Relaxed structures from a DFT study of cyclo[C(C)CCHCHCHCH] adsorbed on Mo(110) precovered with 10.7 O per nm²

They can include metastable forms and reference structures, such as a clean host or a free molecule. Learned potentials proposed many of the starting structures, and made any amorphous part.

A slab (C7H4Mo64O12), relaxed in rev-vdW-DF2 with the first 32 atoms held:
87
Lattice="10.9074 0 0 -3.6358 10.2836 0 0 0 25" pbc="T T F"
Mo 0 0 6
Mo 2.727 0 6
Mo 5.454 0 6
Mo 8.181 0 6
Mo -0.909 2.571 6
Mo 1.818 2.571 6
Mo 4.545 2.571 6
Mo 7.272 2.571 6
Mo -1.818 5.142 6
Mo 0.909 5.142 6
Mo 3.636 5.142 6
Mo 6.363 5.142 6
Mo -2.727 7.713 6
Mo 0 7.713 6
Mo 2.727 7.713 6
Mo 5.454 7.713 6
Mo 0.909 1.285 8.226
Mo 3.636 1.285 8.226
Mo 6.363 1.285 8.226
Mo 9.089 1.285 8.226
Mo 0 3.856 8.226
Mo 2.727 3.856 8.226
Mo 5.454 3.856 8.226
Mo 8.181 3.856 8.226
Mo -0.909 6.427 8.226
Mo 1.818 6.427 8.226
Mo 4.545 6.427 8.226
Mo 7.272 6.427 8.226
Mo -1.818 8.998 8.226
Mo 0.909 8.998 8.226
Mo 3.636 8.998 8.226
Mo 6.363 8.998 8.226
Mo -0.872 2.557 10.439
Mo 7.33 2.561 10.443
Mo 4.489 10.277 10.442
Mo 7.239 10.267 10.438
Mo 2.691 -0.001 10.507
Mo 5.403 0.012 10.492
Mo 1.865 2.542 10.49
Mo 4.604 2.538 10.494
Mo -1.743 5.143 10.463
Mo 0.991 5.128 10.465
Mo 3.729 5.145 10.454
Mo 6.45 5.143 10.451
Mo -2.709 7.713 10.463
Mo 0.002 7.713 10.462
Mo 2.736 7.707 10.485
Mo 5.475 7.721 10.475
Mo 0.527 1.133 12.639
Mo 8.739 1.187 12.675
Mo 0.416 3.864 12.69
Mo 3.165 3.895 12.669
Mo 5.911 3.855 12.67
Mo 8.614 3.856 12.676
Mo 4.72 6.338 12.719
Mo -0.757 6.383 12.714
Mo 1.978 6.352 12.736
Mo 7.441 6.38 12.716
Mo 0.838 8.856 12.706
Mo 3.572 8.905 12.662
Mo 6.251 8.9 12.673
Mo 6.046 1.165 12.819
Mo -1.928 9.001 12.776
Mo 3.33 1.177 12.89
C 1.848 2.517 13.556
O 10.014 2.508 13.643
O 7.337 2.46 13.679
O 4.572 2.725 13.728
O 4.732 0.171 13.925
O 0.581 5.444 13.921
O 3.333 5.444 13.945
O 6.066 5.432 13.916
O 8.764 5.432 13.916
O -0.575 8.003 13.928
O 2.224 8.018 13.896
O 4.89 8.023 13.888
O 7.564 8.007 13.908
C 1.712 0.286 14.548
C 1.939 1.709 14.76
H -2.107 8.703 15.673
C -1.909 9.771 15.734
C 2.208 2.252 16.045
H 2.369 3.329 16.13
C 1.994 0.037 16.972
C 2.242 1.417 17.135
H -1.627 9.666 17.845
H 2.451 1.819 18.128

A slab (C7H4Mo64O12), relaxed in rev-vdW-DF2 with the first 32 atoms held:
87
Lattice="10.9074 0 0 -3.6358 10.2836 0 0 0 25" pbc="T T F"
Mo 0 0 6
Mo 2.727 0 6
Mo 5.454 0 6
Mo 8.181 0 6
Mo -0.909 2.571 6
Mo 1.818 2.571 6
Mo 4.545 2.571 6
Mo 7.272 2.571 6
Mo -1.818 5.142 6
Mo 0.909 5.142 6
Mo 3.636 5.142 6
Mo 6.363 5.142 6
Mo -2.727 7.713 6
Mo 0 7.713 6
Mo 2.727 7.713 6
Mo 5.454 7.713 6
Mo 0.909 1.285 8.226
Mo 3.636 1.285 8.226
Mo 6.363 1.285 8.226
Mo 9.089 1.285 8.226
Mo 0 3.856 8.226
Mo 2.727 3.856 8.226
Mo 5.454 3.856 8.226
Mo 8.181 3.856 8.226
Mo -0.909 6.427 8.226
Mo 1.818 6.427 8.226
Mo 4.545 6.427 8.226
Mo 7.272 6.427 8.226
Mo -1.818 8.998 8.226
Mo 0.909 8.998 8.226
Mo 3.636 8.998 8.226
Mo 6.363 8.998 8.226
Mo -0.837 2.571 10.448
Mo 1.9 2.577 10.442
Mo 3.648 5.133 10.44
Mo -0.047 7.705 10.445
Mo 1.884 10.257 10.432
Mo 4.617 2.544 10.47
Mo 7.336 2.572 10.459
Mo 0.917 5.136 10.471
Mo 6.371 5.131 10.475
Mo 9.085 5.141 10.468
Mo 2.695 7.708 10.484
Mo 5.428 7.714 10.499
Mo 8.139 7.716 10.517
Mo -0.86 10.249 10.47
Mo -3.572 10.278 10.456
Mo 4.596 10.255 10.485
Mo 3.992 1.197 12.624
Mo 6.764 1.317 12.639
Mo 1.317 1.375 12.647
Mo 9.494 1.3 12.663
Mo 0.146 3.797 12.719
Mo 2.916 3.797 12.71
Mo 5.595 3.796 12.733
Mo 8.325 3.811 12.721
Mo -0.97 6.292 12.699
Mo 1.756 6.307 12.651
Mo 4.474 6.277 12.683
Mo 0.632 8.807 12.681
Mo 7.226 6.392 12.762
Mo -2.108 8.903 12.827
Mo 3.197 8.974 12.847
Mo 5.876 8.843 12.856
C -3.584 10.219 13.49
O 8.147 0.149 13.724
O 1.761 10.229 13.676
O 4.211 2.782 13.871
O 1.511 2.871 13.916
O 6.945 2.88 13.924
O 9.675 2.89 13.909
O 3.053 5.45 13.905
O 5.811 5.42 13.922
O 8.557 5.421 13.936
O 0.404 5.455 13.899
O 4.452 7.884 13.915
O -0.693 7.979 13.893
C 7.322 7.976 14.514
C 7.402 9.414 14.711
H 7.233 6.12 15.671
C 7.314 7.203 15.721
C -3.406 10.007 16
H 0.283 0.812 16.069
C 7.404 7.798 16.961
C 7.505 9.2 17.11
H 7.396 7.164 17.849
H -3.333 9.639 18.106

A slab (C7H4Mo64O12), relaxed in rev-vdW-DF2 with the first 32 atoms held:
87
Lattice="10.9074 0 0 -3.6358 10.2836 0 0 0 25" pbc="T T F"
Mo 0 0 6
Mo 2.727 0 6
Mo 5.454 0 6
Mo 8.181 0 6
Mo -0.909 2.571 6
Mo 1.818 2.571 6
Mo 4.545 2.571 6
Mo 7.272 2.571 6
Mo -1.818 5.142 6
Mo 0.909 5.142 6
Mo 3.636 5.142 6
Mo 6.363 5.142 6
Mo -2.727 7.713 6
Mo 0 7.713 6
Mo 2.727 7.713 6
Mo 5.454 7.713 6
Mo 0.909 1.285 8.226
Mo 3.636 1.285 8.226
Mo 6.363 1.285 8.226
Mo 9.089 1.285 8.226
Mo 0 3.856 8.226
Mo 2.727 3.856 8.226
Mo 5.454 3.856 8.226
Mo 8.181 3.856 8.226
Mo -0.909 6.427 8.226
Mo 1.818 6.427 8.226
Mo 4.545 6.427 8.226
Mo 7.272 6.427 8.226
Mo -1.818 8.998 8.226
Mo 0.909 8.998 8.226
Mo 3.636 8.998 8.226
Mo 6.363 8.998 8.226
Mo 1.88 2.572 10.433
Mo 7.331 2.579 10.447
Mo -3.596 10.259 10.439
Mo 1.877 10.263 10.44
Mo -0.85 2.542 10.475
Mo 4.608 2.551 10.47
Mo -1.812 5.142 10.465
Mo 0.915 5.126 10.473
Mo 3.638 5.137 10.458
Mo 6.378 5.129 10.471
Mo -0.025 7.709 10.471
Mo 2.703 7.723 10.527
Mo 5.431 7.699 10.458
Mo 8.159 7.714 10.507
Mo -0.871 10.258 10.46
Mo 4.579 10.253 10.463
Mo 3.937 1.222 12.609
Mo 9.371 1.227 12.636
Mo 1.298 1.395 12.639
Mo 6.749 1.391 12.654
Mo 0.135 3.807 12.728
Mo 2.907 3.8 12.707
Mo 5.588 3.826 12.736
Mo 8.351 3.825 12.704
Mo -0.938 6.317 12.707
Mo 1.792 6.312 12.738
Mo 4.498 6.267 12.682
Mo 7.254 6.38 12.743
Mo 0.664 8.842 12.718
Mo 6.036 8.752 12.729
Mo -2.057 8.952 12.813
Mo 3.273 9.069 12.897
C -3.612 10.249 13.489
O 5.452 0.102 13.646
O 4.224 2.804 13.869
O 9.654 2.812 13.866
O 1.496 2.883 13.923
O 6.957 2.915 13.927
O 0.381 5.411 13.928
O 3.115 5.411 13.942
O 5.847 5.441 13.926
O 8.58 5.435 13.933
O -0.714 8 13.906
O 4.591 7.997 13.86
O 1.958 7.9 13.953
C 7.344 8.028 14.513
C 7.524 9.453 14.701
H 7.224 6.171 15.665
C 7.41 7.242 15.703
H 0.698 0.825 16.028
C -3.067 10.026 15.961
C 7.721 7.816 16.92
C -2.956 9.202 17.056
H 7.783 7.174 17.801
H -2.707 9.619 18.033

A slab (C7H4Mo64O12), relaxed in rev-vdW-DF2 with the first 32 atoms held:
87
Lattice="10.9074 0 0 -3.6358 10.2836 0 0 0 25" pbc="T T F"
Mo 0 0 6
Mo 2.727 0 6
Mo 5.454 0 6
Mo 8.181 0 6
Mo -0.909 2.571 6
Mo 1.818 2.571 6
Mo 4.545 2.571 6
Mo 7.272 2.571 6
Mo -1.818 5.142 6
Mo 0.909 5.142 6
Mo 3.636 5.142 6
Mo 6.363 5.142 6
Mo -2.727 7.713 6
Mo 0 7.713 6
Mo 2.727 7.713 6
Mo 5.454 7.713 6
Mo 0.909 1.285 8.226
Mo 3.636 1.285 8.226
Mo 6.363 1.285 8.226
Mo 9.089 1.285 8.226
Mo 0 3.856 8.226
Mo 2.727 3.856 8.226
Mo 5.454 3.856 8.226
Mo 8.181 3.856 8.226
Mo -0.909 6.427 8.226
Mo 1.818 6.427 8.226
Mo 4.545 6.427 8.226
Mo 7.272 6.427 8.226
Mo -1.818 8.998 8.226
Mo 0.909 8.998 8.226
Mo 3.636 8.998 8.226
Mo 6.363 8.998 8.226
Mo 4.588 2.564 10.444
Mo 0.993 5.127 10.45
Mo 6.438 5.144 10.444
Mo 0.014 7.711 10.447
Mo 2.742 7.697 10.44
Mo -0.971 10.281 10.433
Mo 8.148 0.001 10.536
Mo -0.851 2.533 10.507
Mo 7.324 2.546 10.486
Mo 1.878 2.553 10.462
Mo 3.712 5.139 10.46
Mo -1.737 5.152 10.451
Mo -2.724 7.709 10.457
Mo 5.46 7.704 10.454
Mo 1.774 10.28 10.499
Mo 7.234 10.274 10.497
Mo 5.861 3.889 12.638
Mo 0.825 8.918 12.559
Mo 3.347 1.116 12.684
Mo 0.435 3.847 12.683
Mo 3.144 3.881 12.684
Mo 8.578 3.89 12.653
Mo -0.776 6.352 12.655
Mo 1.927 6.388 12.72
Mo 4.694 6.374 12.719
Mo 7.414 6.384 12.719
Mo 6.298 8.846 12.712
Mo -1.84 8.915 12.728
Mo 3.554 8.884 12.683
Mo 5.932 1.257 12.818
Mo 0.373 1.129 12.855
Mo 8.618 1.259 12.971
C 1.83 2.432 13.511
O 4.567 2.557 13.68
O 7.273 2.685 13.728
O 9.949 2.686 13.741
O 7.189 0.194 13.934
O 6.04 5.448 13.919
O 0.535 5.482 13.9
O 3.287 5.45 13.915
O 8.795 5.494 13.903
O 4.872 8.002 13.919
O 7.675 7.991 13.925
O 2.044 8.079 13.871
O 9.939 0.155 13.972
C 2.058 0.129 14.402
C 2.015 1.564 14.672
H -1.367 8.481 15.424
C -1.376 9.568 15.542
C 2.209 2.068 15.99
H 2.187 3.149 16.138
C -1.193 10.086 16.805
C 2.42 1.198 17.031
H -1.031 9.405 17.642
H 2.567 1.583 18.041

A slab (Mo64O12), relaxed in rev-vdW-DF2 with the first 32 atoms held:
76
Lattice="10.9074 0 0 -3.6358 10.2836 0 0 0 25" pbc="T T F"
Mo 0 0 6
Mo 2.727 0 6
Mo 5.454 0 6
Mo 8.181 0 6
Mo -0.909 2.571 6
Mo 1.818 2.571 6
Mo 4.545 2.571 6
Mo 7.272 2.571 6
Mo -1.818 5.142 6
Mo 0.909 5.142 6
Mo 3.636 5.142 6
Mo 6.363 5.142 6
Mo -2.727 7.713 6
Mo 0 7.713 6
Mo 2.727 7.713 6
Mo 5.454 7.713 6
Mo 0.909 1.285 8.226
Mo 3.636 1.285 8.226
Mo 6.363 1.285 8.226
Mo 9.089 1.285 8.226
Mo 0 3.856 8.226
Mo 2.727 3.856 8.226
Mo 5.454 3.856 8.226
Mo 8.181 3.856 8.226
Mo -0.909 6.427 8.226
Mo 1.818 6.427 8.226
Mo 4.545 6.427 8.226
Mo 7.272 6.427 8.226
Mo -1.818 8.998 8.226
Mo 0.909 8.998 8.226
Mo 3.636 8.998 8.226
Mo 6.363 8.998 8.226
Mo 8.181 0.004 10.438
Mo -3.615 10.281 10.431
Mo -0.879 10.255 10.41
Mo 4.569 2.536 10.487
Mo 7.289 2.525 10.464
Mo 1.806 2.559 10.461
Mo 9.998 2.563 10.501
Mo -1.797 5.13 10.475
Mo 0.911 5.134 10.484
Mo 3.669 5.119 10.495
Mo 6.399 5.119 10.488
Mo -2.706 7.712 10.481
Mo 0.008 7.71 10.465
Mo 2.738 7.707 10.478
Mo 5.475 7.711 10.486
Mo 1.812 10.274 10.451
Mo 1.008 1.2 12.557
Mo 2.812 3.874 12.645
Mo 3.614 8.95 12.637
Mo 9.18 1.214 12.668
Mo 3.657 1.31 12.659
Mo 5.648 3.843 12.749
Mo 8.3 3.869 12.697
Mo 4.624 6.344 12.737
Mo 7.345 6.347 12.731
Mo -0.821 6.381 12.704
Mo 1.899 6.436 12.728
Mo -1.89 8.975 12.671
Mo 0.837 8.986 12.726
Mo 6.295 8.95 12.655
Mo 6.453 1.129 12.769
Mo 0.259 3.857 12.884
O -0.281 2.173 13.808
O 7.771 2.24 13.818
O 4.177 2.928 13.814
O 4.976 0.368 13.869
O 3.183 5.444 13.9
O 8.691 5.395 13.907
O 0.505 5.477 13.948
O 4.908 8.048 13.862
O -0.583 8.073 13.887
O 2.228 8.091 13.878
O 7.626 8.058 13.856
O 5.939 5.434 13.95
